Relaxed structures: R-3m MgAl2Se4(0001) on R-3m RbTbS2(0001)

2 cells of MgAl2Se4(0001) on 2 of RbTbS2(0001), with [1-210] along [11-20]; the film is strained by +4.9% and +4.9% in the plane and −2.5% along its normal. The learned potential PET-MAD placed the film on the substrate, for up to three pairs of terminations. DFT then relaxed up to 6 Å on each side of the interface, with the rest of the substrate held and the rest of the film rigid, and the same atoms of each slab alone.

The interface (8 Al, 4 Mg, 6 Rb, 12 S, 16 Se and 6 Tb atoms), relaxed in r2SCAN+rVV10:
52
Lattice="-2.031 3.5177 0 -6.0929 -3.5177 0 0 0 60.48" pbc="T T F"
Rb -4.089 -0.016 6.726
S -6.089 -1.168 8.796
S -2.044 -1.178 8.769
Tb -2.019 1.179 10.22
Tb -4.086 -2.357 10.265
S -4.05 0.01 11.722
S -0.018 -0.007 11.721
Rb -6.093 -1.173 14.028
Rb -2.031 -1.173 14.028
S -4.062 -2.345 16.355
S -2.031 1.173 16.355
Tb -4.062 0 17.833
Tb 0 0 17.833
S -6.093 -1.173 19.311
S -2.031 -1.173 19.311
Rb -4.062 -2.345 21.638
Rb -2.031 1.173 21.638
S -6.082 -3.51 23.947
S -4.075 -0.006 23.945
Tb -2.016 -1.162 25.414
Tb -6.114 -1.183 25.453
S -4.058 -2.341 26.904
S -2.039 1.169 26.887
Rb -4.052 0.008 28.935
Se -4.021 -2.319 31.915
Se -2.006 1.192 31.9
Al -6.073 -1.159 32.876
Al -1.988 -1.144 32.899
Se -6.062 -1.15 35.171
Se -1.998 -1.149 35.191
Mg -4.03 -2.322 36.56
Mg -1.999 1.195 36.56
Se -6.062 -3.498 37.933
Se -4.031 0.02 37.933
Al -6.06 -3.491 40.227
Al -4.029 0.027 40.227
Se -4.031 -2.318 41.199
Se -2 1.2 41.199
Se -6.062 -3.493 44.457
Se -4.031 0.025 44.457
Al -4.032 -2.321 45.428
Al -2.001 1.197 45.428
Se -4.031 -2.319 47.722
Se -2 1.198 47.722
Mg -6.061 -3.495 49.096
Mg -4.03 0.023 49.096
Se -6.061 -1.153 50.472
Se -1.999 -1.153 50.472
Al -6.063 -1.152 52.768
Al -2.001 -1.152 52.768
Se -6.065 -3.496 53.747
Se -4.034 0.022 53.747

The slab of R-3m RbTbS2(0001) alone (6 Rb, 12 S and 6 Tb atoms), relaxed in r2SCAN+rVV10:
24
Lattice="-2.031 3.5177 0 -6.0929 -3.5177 0 0 0 35.84" pbc="T T F"
Rb -4.089 -0.016 6.815
S -6.089 -1.168 8.885
S -2.044 -1.178 8.858
Tb -2.019 1.179 10.309
Tb -4.086 -2.357 10.354
S -4.05 0.01 11.811
S -0.018 -0.007 11.81
Rb -6.093 -1.173 14.117
Rb -2.031 -1.173 14.117
S -4.062 -2.345 16.444
S -2.031 1.173 16.444
Tb -4.062 0 17.922
Tb 0 0 17.922
S -6.093 -1.173 19.4
S -2.031 -1.173 19.4
Rb -4.062 -2.345 21.727
Rb -2.031 1.173 21.727
S -6.079 -3.509 24.05
S -4.077 -0.008 24.049
Tb -6.114 -1.185 25.548
Tb -4.043 2.355 25.507
S -4.056 -2.341 27.019
S -2.035 1.17 26.994
Rb -4.041 0.013 29.002

The strained slab of R-3m MgAl2Se4(0001) alone (8 Al, 4 Mg and 16 Se atoms), relaxed in r2SCAN+rVV10:
28
Lattice="-2.031 3.5177 0 -6.0929 -3.5177 0 0 0 35.84" pbc="T T F"
Se -4.036 -2.326 7.001
Se -2.005 1.192 7.001
Al -6.067 -1.152 7.981
Al -2.005 -1.152 7.981
Se -6.066 -1.144 10.274
Se -2.004 -1.144 10.274
Mg -4.035 -2.317 11.653
Mg -2.004 1.2 11.653
Se -6.067 -3.493 13.025
Se -4.036 0.025 13.025
Al -6.065 -3.486 15.32
Al -4.034 0.032 15.32
Se -4.036 -2.312 16.291
Se -2.005 1.205 16.291
Se -6.067 -3.488 19.549
Se -4.036 0.03 19.549
Al -4.037 -2.315 20.521
Al -2.006 1.202 20.521
Se -4.036 -2.314 22.815
Se -2.005 1.204 22.815
Mg -6.066 -3.49 24.189
Mg -4.035 0.028 24.189
Se -6.066 -1.148 25.565
Se -2.004 -1.148 25.565
Al -6.068 -1.147 27.86
Al -2.006 -1.147 27.86
Se -6.07 -3.491 28.839
Se -4.039 0.027 28.839
